Relaxed point defects in Ta2N3 (P-4m2)

Each is one defect in a periodic cell, named by the atoms that it adds and removes. Nearby atoms may have rearranged, and its site needn't be the most stable one. Unless it was free, the lattice is the bulk crystal's, which may come from another functional.

One N vacancy (N47Ta32), relaxed in r2SCAN:
79
Lattice="5.9445 5.9445 -5.779 5.9445 -5.9445 -5.779 -5.9445 -5.9445 -5.779" pbc="T T T"
N 4.528 -4.458 -14.371
N 7.361 -4.458 -14.371
Ta 1.488 -8.921 -12.964
Ta 4.422 -5.993 -12.979
Ta 1.501 -5.943 -12.973
Ta 1.501 -2.973 -12.973
Ta 4.422 -2.924 -12.979
Ta 7.467 -2.924 -12.979
N 2.97 -7.45 -12.363
N 2.977 -4.458 -12.362
N 2.97 -1.466 -12.363
N 5.945 -1.478 -12.387
N 8.92 -1.466 -12.363
N 1.487 -5.941 -10.757
N 4.489 -5.924 -10.79
N 1.487 -2.976 -10.757
N 4.489 -2.993 -10.79
N 7.401 -2.993 -10.79
N 1.479 -8.924 -10.73
N 1.479 0.007 -10.73
N 4.466 0 -10.745
N 7.423 0 -10.745
N 10.411 0.007 -10.73
Ta 0 -7.427 -10.159
Ta 0 -4.458 -10.168
Ta 2.976 -4.458 -10.158
Ta 5.945 -4.458 -10.159
Ta 0 -1.49 -10.159
Ta 5.945 -1.492 -10.161
Ta 0 -10.403 -10.139
Ta 2.974 -7.437 -10.145
Ta 2.974 -1.479 -10.145
Ta 8.915 -1.479 -10.145
N -1.475 -7.401 -8.678
N 1.475 -7.401 -8.678
N -1.476 -4.458 -8.674
N 1.476 -4.458 -8.674
N 4.477 -4.458 -8.674
N 7.412 -4.458 -8.674
N -1.475 -1.515 -8.678
N 1.475 -1.515 -8.678
N 4.478 -1.501 -8.677
N 7.411 -1.501 -8.677
N 4.481 1.486 -8.668
N 7.408 1.486 -8.668
Ta -4.456 -5.941 -7.184
Ta -1.493 -5.936 -7.181
Ta 1.493 -5.936 -7.181
Ta 4.456 -5.941 -7.184
Ta -1.493 -2.981 -7.181
Ta 1.493 -2.981 -7.181
Ta 4.456 -2.976 -7.184
Ta 1.522 -0.048 -7.2
Ta 4.444 0.001 -7.194
Ta 4.444 2.971 -7.194
N -2.975 -4.458 -6.573
N 0 -4.458 -6.598
N 2.975 -4.458 -6.573
N 5.945 -4.458 -6.593
N 0 -1.494 -6.608
N 2.975 -1.506 -6.584
N 5.945 -1.486 -6.595
N 2.967 1.486 -6.583
N 5.945 1.486 -6.601
N 5.945 4.458 -6.595
N -1.479 -2.973 -4.966
N 1.479 -2.973 -4.966
N 4.466 -2.979 -4.951
N 1.456 0.02 -5.011
N 4.457 0.003 -4.978
N 4.457 2.969 -4.978
Ta 0 -4.458 -4.379
Ta 0 -1.48 -4.382
Ta 2.97 -1.493 -4.366
Ta 2.968 1.486 -4.379
Ta -2.98 -4.458 -4.334
Ta 2.98 -4.458 -4.334
N -1.467 -1.471 -2.898
N 1.467 -1.471 -2.898
